Relaxed structures from a DFT study of CH2NCH adsorbed on Mo/N-terminated β-Mo2N(001)

They can include metastable forms and reference structures, such as a clean host or a free molecule. Learned potentials proposed many of the starting structures, and made any amorphous part.

A slab (C2H3Mo72N37), relaxed in rev-vdW-DF2 with the first 72 atoms held:
114
Lattice="12.0037 0 0 -3.0009 9.0027 0 0 0 25" pbc="T T F"
Mo 1.511 1.5 6
Mo 7.512 1.5 6
Mo -1.49 4.501 6
Mo 4.511 4.501 6
Mo 1.51 7.502 6
Mo 7.512 7.502 6
N 0.01 0 6.094
N 6.012 0 6.094
N 3.011 3.001 6.094
N 9.013 3.001 6.094
N 0.01 6.002 6.094
N 6.012 6.002 6.094
Mo 4.511 1.5 6.189
Mo 10.513 1.5 6.189
Mo 1.511 4.501 6.189
Mo 7.512 4.501 6.189
Mo -1.49 7.502 6.189
Mo 4.511 7.502 6.189
Mo 3.011 0 7.997
Mo 9.013 0 7.997
Mo 0.01 3.001 7.997
Mo 6.012 3.001 7.997
Mo 3.011 6.002 7.997
Mo 9.013 6.002 7.997
N 1.511 1.5 8.091
N 7.512 1.5 8.091
N -1.49 4.501 8.091
N 4.511 4.501 8.091
N 1.51 7.502 8.091
N 7.512 7.502 8.091
Mo 0.01 0 8.185
Mo 6.012 0 8.185
Mo 3.011 3.001 8.185
Mo 9.013 3.001 8.185
Mo 0.01 6.002 8.185
Mo 6.012 6.002 8.185
Mo 4.511 1.5 9.993
Mo 10.513 1.5 9.993
Mo 1.511 4.501 9.993
Mo 7.512 4.501 9.993
Mo -1.49 7.502 9.993
Mo 4.511 7.502 9.993
N 3.011 0 10.088
N 9.013 0 10.088
N 0.01 3.001 10.088
N 6.012 3.001 10.088
N 3.011 6.002 10.088
N 9.013 6.002 10.088
Mo 1.511 1.5 10.182
Mo 7.512 1.5 10.182
Mo -1.49 4.501 10.182
Mo 4.511 4.501 10.182
Mo 1.51 7.502 10.182
Mo 7.512 7.502 10.182
Mo 0.01 0 11.99
Mo 6.012 0 11.99
Mo 3.011 3.001 11.99
Mo 9.013 3.001 11.99
Mo 0.01 6.002 11.99
Mo 6.012 6.002 11.99
N 4.511 1.5 12.084
N 10.513 1.5 12.084
N 1.511 4.501 12.084
N 7.512 4.501 12.084
N -1.49 7.502 12.084
N 4.511 7.502 12.084
Mo 3.011 0 12.178
Mo 9.013 0 12.178
Mo 0.01 3.001 12.178
Mo 6.012 3.001 12.178
Mo 3.011 6.002 12.178
Mo 9.013 6.002 12.178
N 9.015 2.991 14.043
N 5.995 0.01 14.057
N 3.013 3.007 14.051
Mo -1.497 4.496 14.123
Mo 4.497 4.527 14.141
N 0.001 6 14.05
N 6.003 6.02 14.066
N -2.987 8.996 14.061
Mo 4.44 1.444 14.231
Mo 1.516 1.49 14.152
Mo 7.527 1.519 14.173
Mo 7.491 4.481 14.213
Mo 1.489 7.514 14.154
Mo 7.485 7.513 14.175
Mo 10.502 1.485 14.259
Mo 1.506 4.499 14.262
Mo -1.456 7.529 14.258
Mo 4.505 7.525 14.255
Mo 3.008 0.003 15.988
Mo 6.026 0.01 16.049
Mo 9.013 0.006 16.016
Mo 0.026 2.99 15.98
Mo 2.981 2.994 16.046
Mo 6.063 3.099 16.045
Mo 0.062 6.034 16.047
Mo 3.002 6.021 15.986
Mo 0.008 0.017 16.054
Mo 8.948 3.07 16.103
Mo 8.993 5.937 16.112
Mo 6.095 5.96 16.088
N -1.387 4.486 16.227
N 1.52 1.478 16.344
N 7.514 1.486 16.33
N 4.416 4.533 16.275
N 1.518 7.547 16.348
N 7.514 7.544 16.334
C 6.852 4.383 17.513
N 8.261 4.379 17.622
C 8.936 5.432 18.271
H 6.311 4.749 18.414
H 9.898 5.167 18.714
H 8.294 6.076 18.885

A slab (C2H3Mo72N37), relaxed in rev-vdW-DF2 with the first 72 atoms held:
114
Lattice="12.0037 0 0 -3.0009 9.0027 0 0 0 25" pbc="T T F"
Mo 1.511 1.5 6
Mo 7.512 1.5 6
Mo -1.49 4.501 6
Mo 4.511 4.501 6
Mo 1.51 7.502 6
Mo 7.512 7.502 6
N 0.01 0 6.094
N 6.012 0 6.094
N 3.011 3.001 6.094
N 9.013 3.001 6.094
N 0.01 6.002 6.094
N 6.012 6.002 6.094
Mo 4.511 1.5 6.189
Mo 10.513 1.5 6.189
Mo 1.511 4.501 6.189
Mo 7.512 4.501 6.189
Mo -1.49 7.502 6.189
Mo 4.511 7.502 6.189
Mo 3.011 0 7.997
Mo 9.013 0 7.997
Mo 0.01 3.001 7.997
Mo 6.012 3.001 7.997
Mo 3.011 6.002 7.997
Mo 9.013 6.002 7.997
N 1.511 1.5 8.091
N 7.512 1.5 8.091
N -1.49 4.501 8.091
N 4.511 4.501 8.091
N 1.51 7.502 8.091
N 7.512 7.502 8.091
Mo 0.01 0 8.185
Mo 6.012 0 8.185
Mo 3.011 3.001 8.185
Mo 9.013 3.001 8.185
Mo 0.01 6.002 8.185
Mo 6.012 6.002 8.185
Mo 4.511 1.5 9.993
Mo 10.513 1.5 9.993
Mo 1.511 4.501 9.993
Mo 7.512 4.501 9.993
Mo -1.49 7.502 9.993
Mo 4.511 7.502 9.993
N 3.011 0 10.088
N 9.013 0 10.088
N 0.01 3.001 10.088
N 6.012 3.001 10.088
N 3.011 6.002 10.088
N 9.013 6.002 10.088
Mo 1.511 1.5 10.182
Mo 7.512 1.5 10.182
Mo -1.49 4.501 10.182
Mo 4.511 4.501 10.182
Mo 1.51 7.502 10.182
Mo 7.512 7.502 10.182
Mo 0.01 0 11.99
Mo 6.012 0 11.99
Mo 3.011 3.001 11.99
Mo 9.013 3.001 11.99
Mo 0.01 6.002 11.99
Mo 6.012 6.002 11.99
N 4.511 1.5 12.084
N 10.513 1.5 12.084
N 1.511 4.501 12.084
N 7.512 4.501 12.084
N -1.49 7.502 12.084
N 4.511 7.502 12.084
Mo 3.011 0 12.178
Mo 9.013 0 12.178
Mo 0.01 3.001 12.178
Mo 6.012 3.001 12.178
Mo 3.011 6.002 12.178
Mo 9.013 6.002 12.178
N 3.017 8.988 14.021
N 0.01 0.008 14.056
Mo 7.498 1.488 14.111
N 3.003 3.01 14.062
N 9.009 2.998 14.05
N -0.008 6.021 14.059
N 6.017 5.994 14.061
Mo 1.514 1.515 14.166
Mo 4.52 1.491 14.235
Mo 1.505 4.535 14.241
Mo 4.484 4.498 14.183
Mo 10.49 4.514 14.159
Mo -1.548 7.462 14.236
Mo 1.534 7.531 14.184
Mo 7.521 7.49 14.16
Mo 10.509 1.494 14.264
Mo 7.55 4.526 14.254
Mo 4.502 7.478 14.273
Mo 5.965 2.902 16.047
Mo 0 3.02 15.978
Mo 9.067 3.032 16.049
Mo 3.002 5.974 16.01
Mo 9.015 6.008 15.99
Mo 6.027 8.988 15.972
Mo 3.054 0.067 16.06
Mo 3.074 2.94 16.111
Mo 0.011 6.001 16.051
Mo 6.015 5.988 16.051
Mo 8.993 8.987 16.052
Mo 5.939 0.066 16.163
N 7.609 1.493 16.203
N 1.417 1.518 16.298
N 4.516 4.523 16.34
N 1.503 7.478 16.323
N 7.514 7.473 16.345
N -1.483 4.538 16.354
C 3.902 1.568 17.506
N 5.31 1.605 17.628
C 5.985 0.588 18.331
H 3.356 1.265 18.429
H 6.958 0.867 18.741
H 2.347 8.979 18.981
